Relaxed structures: P-4m2 InGaP2(112) [zincblende (110)] on I-42d CuGaS2(101)

2 cells of InGaP2(112) on 3 of CuGaS2(101), with [20-1] along [1-3-1]; the film is strained by +4.1% and −0.8% in the plane and −1.4% along its normal. The learned potential PET-MAD placed the film on the substrate, for up to three pairs of terminations. DFT then relaxed up to 6 Å on each side of the interface, with the rest of the substrate held and the rest of the film rigid, and the same atoms of each slab alone.

The interface (30 Cu, 52 Ga, 22 In, 44 P and 60 S atoms), relaxed in r2SCAN+rVV10:
208
Lattice="7.9583 5.8653 0 -7.9583 5.8653 0 0 0 57.6" pbc="T T F"
S -6.631 5.031 6.619
S -1.326 5.031 6.619
S 3.98 5.031 6.619
S 1.266 2.735 7.606
S -1.387 8.601 7.606
S 3.919 8.601 7.606
Ga -5.686 6.636 7.744
Ga -0.381 6.636 7.744
Ga 4.925 6.636 7.744
Ga -2.661 4.394 8.298
Ga 2.645 4.394 8.298
Ga -0.008 10.259 8.298
S -3.904 6.236 9.027
S 1.401 6.236 9.027
S 6.707 6.236 9.027
Cu 0.099 2.175 9.487
Cu -2.554 8.04 9.487
Cu 2.752 8.04 9.487
S -1.339 3.873 10.128
S 3.967 3.873 10.128
S 1.314 9.738 10.128
Cu -5.339 5.646 10.709
Cu -0.033 5.646 10.709
Cu 5.272 5.646 10.709
S 1.327 1.569 11.321
S -1.326 7.435 11.321
S 3.98 7.435 11.321
Ga -2.653 3.332 11.91
Ga 2.653 3.332 11.91
Ga 0 9.197 11.91
S -3.982 5.098 12.502
S 1.324 5.098 12.502
S 6.629 5.098 12.502
Ga 0 0.999 13.093
Ga -2.653 6.865 13.093
Ga 2.653 6.865 13.093
S -1.326 2.767 13.687
S -3.979 8.632 13.687
S 1.326 8.632 13.687
Cu -5.306 4.532 14.276
Cu 0 4.532 14.276
Cu 5.306 4.532 14.276
S -6.629 6.298 14.868
S -1.324 6.298 14.868
S 3.982 6.298 14.868
Cu -2.653 2.199 15.459
Cu 2.653 2.199 15.459
Cu 0 8.065 15.459
S -3.979 3.964 16.049
S 1.326 3.964 16.049
S -1.326 9.83 16.049
Ga -2.653 5.732 16.642
Ga 2.653 5.732 16.642
Ga 0 11.597 16.642
S -1.329 1.633 17.234
S -3.982 7.498 17.234
S 1.324 7.498 17.234
Ga 0 3.399 17.825
Ga -2.653 9.264 17.825
Ga 2.653 9.264 17.825
S -6.632 5.166 18.419
S -1.326 5.166 18.419
S 3.979 5.166 18.419
Cu -5.306 6.931 19.008
Cu 0 6.932 19.008
Cu 5.306 6.931 19.008
S 1.329 2.832 19.6
S -1.324 8.698 19.6
S 3.982 8.698 19.6
Cu -2.653 4.599 20.191
Cu 2.653 4.599 20.191
Cu 0 10.464 20.191
S -3.979 6.364 20.781
S 1.326 6.364 20.781
S 6.632 6.364 20.781
Ga 0 2.266 21.374
Ga -2.653 8.131 21.374
Ga 2.653 8.131 21.374
S -1.329 4.032 21.966
S 3.977 4.032 21.966
S 1.324 9.898 21.966
Ga -5.306 5.798 22.557
Ga 0 5.798 22.557
Ga 5.306 5.799 22.557
S 1.326 1.701 23.151
S -1.326 7.566 23.151
S 3.979 7.566 23.151
Cu -2.653 3.466 23.74
Cu 2.653 3.466 23.74
Cu 0 9.331 23.74
S -3.968 5.247 24.313
S 6.646 5.228 24.326
S 1.359 5.25 24.307
Cu 0.051 1.094 24.96
Cu -2.592 6.975 24.975
Cu 2.663 7.021 24.951
S -1.269 2.896 25.439
S -3.98 8.715 25.474
S 1.295 8.76 25.541
Ga -5.337 4.666 26.046
Ga 0.063 4.637 26.076
Ga 5.312 4.615 26.073
S 4.016 6.404 26.687
S -1.198 6.45 26.72
S -6.674 6.367 26.798
Ga -2.611 2.334 27.193
Ga 2.686 2.265 27.279
Ga 0.067 8.226 27.43
S -3.871 4.173 27.701
S 1.425 4.101 27.819
S -1.446 9.919 27.935
Cu -2.892 6.17 28.1
Cu 2.882 5.745 28.579
Cu -0.045 11.651 28.591
S -1.351 1.865 28.984
S 1.621 7.725 29.049
S -4.135 7.643 29.192
Cu -0.211 3.718 29.32
Cu 4.576 3.914 29.263
Cu 2.816 9.526 29.483
P 3.607 5.22 30.839
P -0.304 5.231 30.885
P -0.149 11.15 30.854
In -2.505 6.391 31.122
Ga 1.601 6.556 31.116
In 5.674 6.635 31.127
P -4.487 4.869 31.183
Ga -6.212 6.376 31.492
Ga 3.677 3.791 32.834
In -0.31 9.554 32.83
P 1.757 2.376 32.871
In -0.392 3.763 32.935
P 1.732 8.071 32.931
P -2.433 8.136 32.954
P -2.409 2.264 33.134
Ga -4.33 3.631 33.124
P 3.72 5.179 34.813
P -4.26 5.227 34.898
In -6.352 6.669 34.925
Ga -2.348 6.68 34.922
P -0.468 5.185 35.034
In 1.618 6.601 34.968
Ga 5.638 6.616 34.965
P -0.434 11.005 34.965
P -2.283 2.261 36.831
P -2.283 8.126 36.831
In -4.363 3.714 36.909
Ga -0.38 3.722 36.913
In 3.595 3.714 36.909
Ga -0.38 9.588 36.913
P 1.52 2.253 36.993
P 1.52 8.118 36.993
P -0.319 5.193 38.809
P -0.319 11.059 38.809
In -2.4 6.646 38.887
In 5.559 6.646 38.887
Ga -6.375 6.655 38.891
Ga 1.584 6.655 38.891
P -4.475 5.186 38.971
P 3.484 5.186 38.971
P 1.644 2.261 40.787
P 1.644 8.126 40.787
P -2.511 2.253 40.948
Ga -4.411 3.722 40.869
In -0.436 3.714 40.865
Ga 3.547 3.722 40.869
P -2.511 8.118 40.948
In -0.436 9.579 40.865
P -4.35 5.193 42.765
P 3.608 5.193 42.765
In -6.431 6.646 42.843
In 1.528 6.646 42.843
Ga -2.447 6.655 42.847
Ga 5.511 6.655 42.847
P -0.547 5.186 42.926
P -0.547 11.051 42.926
P -2.387 2.261 44.743
P -2.387 8.126 44.743
In -4.467 3.714 44.821
Ga -0.484 3.722 44.825
In 3.491 3.714 44.821
Ga -0.484 9.588 44.825
P 1.416 2.253 44.904
P 1.416 8.118 44.904
P -0.414 5.143 46.751
Ga -6.481 6.633 46.772
In -2.474 6.633 46.77
Ga 1.477 6.633 46.772
In 5.485 6.633 46.77
P -0.413 11.008 46.751
P -4.561 5.179 46.886
P 3.397 5.179 46.886
P 1.563 2.264 48.675
P 1.563 8.13 48.675
Ga -4.493 3.708 48.81
Ga 3.465 3.708 48.81
P -2.598 2.248 48.857
In -0.521 3.707 48.893
P -2.598 8.113 48.857
In -0.521 9.573 48.893
Ga -2.562 6.243 50.279
Ga 5.397 6.243 50.279
In -6.452 6.268 50.339
In 1.506 6.268 50.339
P -4.397 4.942 50.856
P 3.561 4.942 50.856
P -0.637 5.171 51.004
P -0.637 11.037 51.004

The strained slab of P-4m2 InGaP2(112) [zincblende (110)] alone (22 Ga, 22 In and 44 P atoms), relaxed in r2SCAN+rVV10:
88
Lattice="7.9583 5.8653 0 -7.9583 5.8653 0 0 0 33.6" pbc="T T F"
P -0.207 5.173 6.657
P -0.207 11.038 6.657
P -4.423 4.932 6.815
P 3.536 4.932 6.815
In -2.36 6.254 7.322
In 5.598 6.254 7.322
Ga -6.252 6.239 7.411
Ga 1.706 6.239 7.411
P 1.75 2.256 8.813
In -0.333 3.714 8.763
P 1.75 8.121 8.813
In -0.333 9.579 8.763
Ga -4.306 3.712 8.855
Ga 3.652 3.711 8.855
P -2.411 2.261 8.988
P -2.411 8.126 8.988
P -4.247 5.176 10.782
P 3.712 5.176 10.782
P -0.445 5.136 10.917
In -6.341 6.622 10.887
Ga -2.331 6.632 10.893
In 1.617 6.622 10.887
Ga 5.628 6.632 10.893
P -0.445 11.001 10.917
P -2.277 2.251 12.765
In -4.357 3.704 12.843
Ga -0.374 3.712 12.847
In 3.601 3.704 12.843
P -2.277 8.116 12.765
Ga -0.374 9.577 12.847
P 1.526 2.243 12.927
P 1.526 8.108 12.927
P -0.313 5.183 14.743
P -0.313 11.049 14.743
Ga -6.369 6.645 14.825
In -2.393 6.636 14.821
Ga 1.59 6.645 14.825
In 5.565 6.636 14.821
P -4.469 5.176 14.905
P 3.49 5.176 14.905
P 1.65 2.251 16.721
P 1.65 8.116 16.721
Ga -4.405 3.712 16.803
In -0.43 3.704 16.799
Ga 3.553 3.712 16.803
In -0.43 9.569 16.799
P -2.505 2.243 16.883
P -2.505 8.108 16.883
P -4.344 5.183 18.699
P 3.614 5.183 18.699
In -6.425 6.636 18.777
Ga -2.441 6.645 18.781
In 1.534 6.636 18.777
Ga 5.517 6.645 18.781
P -0.541 5.176 18.861
P -0.541 11.041 18.861
P -2.381 2.251 20.677
P -2.381 8.116 20.677
P 1.422 2.243 20.839
In -4.461 3.704 20.755
Ga -0.478 3.712 20.759
In 3.497 3.704 20.755
P 1.422 8.108 20.839
Ga -0.478 9.577 20.759
P -0.407 5.133 22.685
Ga -6.475 6.622 22.706
In -2.468 6.623 22.704
Ga 1.483 6.622 22.706
In 5.491 6.623 22.704
P -0.407 10.998 22.685
P -4.555 5.169 22.821
P 3.403 5.169 22.821
P 1.569 2.254 24.609
P 1.569 8.12 24.609
Ga -4.487 3.697 24.744
Ga 3.471 3.697 24.744
P -2.592 2.238 24.791
In -0.515 3.697 24.828
P -2.592 8.103 24.791
In -0.515 9.562 24.828
Ga -2.556 6.233 26.213
Ga 5.403 6.232 26.213
In -6.446 6.257 26.273
In 1.512 6.257 26.273
P -4.391 4.932 26.79
P 3.567 4.932 26.79
P -0.631 5.161 26.939
P -0.631 11.026 26.939

The interface (30 Cu, 52 Ga, 22 In, 44 P and 60 S atoms), relaxed in r2SCAN+rVV10:
208
Lattice="7.9583 5.8653 0 -7.9583 5.8653 0 0 0 57.6" pbc="T T F"
S -1.647 1.563 6.658
S -4.299 7.428 6.658
S 1.006 7.428 6.658
Cu -0.073 0.267 7.212
Cu -2.726 6.132 7.212
Cu 2.58 6.132 7.212
Cu -0.305 2.854 7.864
Cu -2.958 8.719 7.864
Cu 2.348 8.719 7.864
S -6.537 4.95 8.164
S -1.231 4.95 8.164
S 4.074 4.95 8.164
Ga -5.22 6.821 8.615
Ga 0.085 6.821 8.615
Ga 5.391 6.821 8.615
S 1.361 2.685 9.321
S -1.292 8.55 9.321
S 4.013 8.55 9.321
Ga -2.66 4.486 9.91
Ga 2.645 4.486 9.91
Ga -0.008 10.351 9.91
S -3.987 6.245 10.495
S 1.318 6.245 10.495
S 6.624 6.245 10.495
Cu 0.001 2.138 11.072
Cu -2.652 8.004 11.072
Cu 2.654 8.004 11.072
S -1.324 3.899 11.671
S 3.982 3.899 11.671
S 1.329 9.764 11.671
Cu -5.306 5.665 12.263
Cu 0 5.665 12.263
Cu 5.306 5.665 12.263
S 1.326 1.565 12.852
S -1.326 7.43 12.852
S 3.979 7.43 12.852
Ga -2.653 3.332 13.446
Ga 2.653 3.332 13.446
Ga 0 9.197 13.446
S -3.982 5.098 14.037
S 1.324 5.098 14.037
S 6.629 5.098 14.037
Ga 0 0.999 14.629
Ga -2.653 6.865 14.629
Ga 2.653 6.865 14.629
S -1.326 2.767 15.222
S -3.979 8.632 15.222
S 1.326 8.632 15.222
Cu -5.306 4.532 15.812
Cu 0 4.532 15.812
Cu 5.306 4.532 15.812
S -6.629 6.298 16.403
S -1.324 6.298 16.403
S 3.982 6.298 16.403
Cu -2.653 2.199 16.994
Cu 2.653 2.199 16.994
Cu 0 8.065 16.994
S -3.979 3.964 17.584
S 1.326 3.964 17.584
S -1.326 9.83 17.584
Ga -2.653 5.732 18.178
Ga 2.653 5.732 18.178
Ga 0 11.597 18.178
S -1.329 1.633 18.769
S -3.982 7.498 18.769
S 1.324 7.498 18.769
Ga 0 3.399 19.36
Ga -2.653 9.264 19.36
Ga 2.653 9.264 19.36
S -6.632 5.166 19.954
S -1.326 5.166 19.954
S 3.979 5.166 19.954
Cu -5.306 6.931 20.543
Cu 0 6.932 20.543
Cu 5.306 6.931 20.543
S 1.329 2.832 21.135
S -1.324 8.698 21.135
S 3.982 8.698 21.135
Cu -2.653 4.599 21.726
Cu 2.653 4.599 21.726
Cu 0 10.464 21.726
S -3.979 6.364 22.316
S 1.326 6.364 22.316
S 6.632 6.364 22.316
Ga 0 2.266 22.909
Ga -2.653 8.131 22.909
Ga 2.653 8.131 22.909
S -1.329 4.032 23.501
S 3.977 4.032 23.501
S 1.324 9.898 23.501
Ga -5.312 5.813 24.081
Ga 0.007 5.8 24.094
Ga 5.296 5.792 24.075
S 1.332 1.73 24.666
S -1.333 7.562 24.706
S 3.989 7.554 24.7
Cu -2.672 3.478 25.26
Cu 0.003 9.324 25.273
Cu 2.778 3.394 25.37
S 1.398 5.191 25.805
S -3.925 5.3 25.819
S 6.575 5.184 25.855
Cu -0.18 1.194 26.278
Cu 2.726 6.921 26.515
Cu -2.637 7.065 26.551
S 1.469 8.786 26.936
S -1.39 2.961 27.08
S -4.031 8.719 27.287
Ga -5.336 4.816 27.527
Ga 0.052 4.71 27.561
Ga 5.346 4.609 27.702
S -6.806 6.442 27.975
S -1.136 6.509 28.21
S 4.033 6.416 28.343
Ga 0.348 8.206 28.799
Ga -2.678 2.539 28.919
Ga 2.315 2.276 28.954
S 1.223 4.215 29.399
S -4.116 4.288 29.366
S -1.124 9.935 29.367
Ga 3.616 6.252 30.815
P 1.545 7.467 30.762
In 7.684 5.932 30.884
P -2.551 7.486 30.932
P 5.671 7.514 31.037
In -0.517 6.024 31.112
P -5.987 7.095 31.055
Ga -4.061 5.794 31.317
P 3.706 4.559 32.613
Ga -2.385 8.844 32.83
In 1.711 3.002 32.851
In 1.544 8.876 32.888
Ga -2.257 2.954 33.029
P -4.214 4.26 33.03
P -0.403 4.411 33.036
P -0.493 10.349 32.985
In 3.583 5.893 34.814
P 5.699 7.311 34.846
P -2.283 7.407 34.79
In -4.345 5.946 34.924
Ga -0.377 5.93 34.904
Ga 7.618 5.905 34.895
P 1.521 7.378 34.949
P 1.544 1.544 34.954
P -0.304 4.439 36.782
P -0.304 10.304 36.782
In -2.384 2.985 36.86
Ga 1.599 2.977 36.864
P -4.459 4.446 36.943
P 3.499 4.446 36.943
Ga 1.599 8.842 36.864
In -2.384 8.851 36.86
P 1.66 1.506 38.76
Ga -4.396 5.91 38.842
In -0.421 5.918 38.838
Ga 3.563 5.91 38.842
In 7.538 5.918 38.838
P 1.66 7.371 38.76
P -2.496 7.379 38.921
P 5.463 7.379 38.921
P -4.335 4.439 40.737
P 3.623 4.439 40.737
Ga -2.432 2.977 40.82
In 1.543 2.985 40.816
Ga -2.432 8.842 40.82
In 1.543 8.851 40.816
P -0.532 4.446 40.899
P -0.532 10.312 40.899
P -2.372 7.371 42.715
P 5.587 7.371 42.715
In -4.452 5.918 42.794
Ga -0.469 5.91 42.797
In 3.507 5.918 42.794
Ga 7.49 5.91 42.797
P 1.431 1.514 42.877
P 1.432 7.379 42.877
P -0.408 4.439 44.693
P -0.408 10.304 44.693
In -2.488 2.985 44.771
Ga 1.495 2.977 44.775
Ga 1.495 8.842 44.775
In -2.488 8.851 44.771
P -4.563 4.446 44.855
P 3.395 4.446 44.855
P 1.565 1.556 46.701
Ga -4.502 5.932 46.722
In -0.495 5.931 46.721
Ga 3.456 5.932 46.722
In 7.463 5.931 46.721
P 1.565 7.422 46.701
P -2.583 7.385 46.837
P 5.376 7.385 46.837
P -4.416 4.435 48.626
P 3.542 4.435 48.626
Ga -2.514 2.992 48.761
In 1.458 2.992 48.844
P -0.619 4.451 48.808
Ga -2.514 8.857 48.761
In 1.458 8.857 48.844
P -0.619 10.316 48.808
Ga -0.583 0.457 50.23
Ga -0.583 6.322 50.23
In -4.473 6.297 50.29
In 3.485 6.297 50.29
P -2.418 7.623 50.806
P 5.54 7.623 50.806
P 1.342 1.528 50.955
P 1.342 7.393 50.955
